Relaxed structures: P-62m Pd2Si(11-21) on Fddd TiSi2(010)

3 cells of Pd2Si(11-21) on 8 of TiSi2(010), with [11-2-6] along [100]; the film is strained by +1.3% and +0.4% in the plane and −0.7% along its normal. The learned potential PET-MAD placed the film on the substrate, for up to three pairs of terminations. DFT then relaxed up to 6 Å on each side of the interface, with the rest of the substrate held and the rest of the film rigid, and the same atoms of each slab alone.

The strained slab of P-62m Pd2Si(11-21) alone (90 Pd and 45 Si atoms), relaxed in r2SCAN+rVV10:
135
Lattice="-9.5545 0 0 -4.7772 -17.0163 0 0 0 24" pbc="T T F"
Si -13.26 -14.894 6.947
Si -8.482 -9.222 6.947
Si -3.704 -3.55 6.947
Pd -6.469 -14.55 6.954
Pd -11.286 -13.513 6.958
Si -8.425 -13.126 6.964
Pd -11.248 -8.876 6.954
Pd -6.508 -7.839 6.957
Si -3.649 -7.454 6.963
Pd -6.47 -3.204 6.954
Pd -1.731 -2.168 6.957
Si -8.425 -1.782 6.964
Pd -11.689 -16.823 7.198
Pd -6.912 -11.151 7.197
Pd -2.134 -5.48 7.198
Pd -9.195 -15.364 7.255
Pd -4.437 -12.64 7.256
Pd -4.418 -9.693 7.256
Pd -9.214 -6.968 7.256
Pd -9.195 -4.02 7.255
Pd -4.437 -1.296 7.255
Si -7.366 -16.853 7.431
Si -12.143 -11.181 7.431
Si -7.365 -5.508 7.431
Pd -4.925 -16.861 7.644
Pd -9.703 -11.188 7.643
Pd -4.925 -5.516 7.643
Si -6.33 -13.009 8.846
Si -11.107 -7.337 8.846
Si -6.33 -1.664 8.846
Si -11.094 -15.007 8.856
Si -6.317 -9.334 8.856
Si -1.54 -3.663 8.855
Pd -4.393 -14.538 9.291
Pd -9.159 -13.478 9.294
Pd -9.169 -8.866 9.291
Pd -4.381 -7.806 9.294
Pd -4.392 -3.194 9.291
Pd -9.159 -2.134 9.294
Pd -7.065 -15.378 9.518
Pd -11.839 -12.642 9.515
Pd -11.842 -9.705 9.518
Pd -7.062 -6.97 9.515
Pd -7.064 -4.033 9.518
Pd -2.285 -1.298 9.515
Pd -9.512 -16.847 9.639
Pd -4.735 -11.174 9.639
Pd -9.512 -5.502 9.639
Pd -12.308 -16.84 9.96
Pd -7.53 -11.168 9.96
Pd -2.753 -5.496 9.96
Si -5.186 -16.845 10.095
Si -9.964 -11.173 10.095
Si -5.186 -5.501 10.095
Si -3.767 -13.068 11.347
Si -8.544 -7.396 11.347
Si -3.767 -1.724 11.347
Si -8.533 -14.952 11.357
Pd -11.146 -14.665 11.405
Pd -6.373 -13.351 11.402
Si -3.756 -9.28 11.357
Pd -6.369 -8.993 11.405
Pd -11.15 -7.678 11.402
Si -8.533 -3.608 11.357
Pd -1.591 -3.321 11.405
Pd -6.373 -2.006 11.402
Pd -6.812 -16.849 11.94
Pd -4.377 -15.345 11.89
Pd -9.149 -12.673 11.892
Pd -11.589 -11.177 11.94
Pd -9.154 -9.673 11.89
Pd -4.372 -7.001 11.892
Pd -6.812 -5.504 11.94
Pd -4.377 -4.001 11.89
Pd -9.149 -1.329 11.892
Si -12.063 -16.844 12.446
Pd -9.598 -16.849 12.403
Si -7.285 -11.172 12.446
Pd -4.821 -11.177 12.403
Pd -9.598 -5.505 12.403
Si -2.508 -5.5 12.446
Si -6.012 -14.948 13.59
Si -10.791 -13.067 13.589
Si -10.79 -9.276 13.59
Si -6.014 -7.395 13.589
Si -6.012 -3.604 13.59
Si -1.237 -1.723 13.589
Pd -8.633 -14.595 13.864
Pd -3.857 -13.425 13.866
Pd -3.856 -8.923 13.864
Pd -8.634 -7.753 13.866
Pd -8.633 -3.251 13.864
Pd -3.857 -2.081 13.866
Pd -11.37 -15.33 14.208
Pd -6.597 -12.687 14.208
Pd -6.593 -9.658 14.208
Pd -11.374 -7.015 14.208
Pd -1.815 -3.986 14.208
Pd -6.597 -1.343 14.208
Pd -13.805 -16.839 14.278
Pd -9.028 -11.167 14.278
Pd -4.251 -5.495 14.278
Pd -7.056 -16.845 14.647
Pd -11.834 -11.173 14.647
Pd -7.056 -5.501 14.647
Si -9.498 -16.844 14.866
Si -4.721 -11.172 14.866
Si -9.498 -5.5 14.866
Pd -10.627 -13.358 16.05
Pd -5.85 -7.686 16.05
Pd -1.073 -2.014 16.05
Si -12.813 -14.928 16.108
Pd -5.851 -14.657 16.05
Si -8.039 -13.086 16.113
Si -8.036 -9.256 16.108
Pd -10.629 -8.985 16.05
Si -3.261 -7.414 16.113
Si -3.259 -3.584 16.108
Pd -5.851 -3.313 16.05
Si -8.039 -1.742 16.113
Pd -11.205 -16.849 16.54
Pd -6.428 -11.177 16.54
Pd -1.651 -5.505 16.54
Pd -8.594 -15.375 16.594
Pd -3.818 -12.641 16.595
Pd -3.816 -9.703 16.594
Pd -8.595 -6.969 16.595
Pd -8.594 -4.03 16.594
Pd -3.818 -1.297 16.595
Pd -13.939 -16.843 17.037
Si -6.724 -16.846 17.03
Si -11.501 -11.174 17.03
Pd -9.162 -11.171 17.037
Si -6.724 -5.501 17.03
Pd -4.385 -5.498 17.037
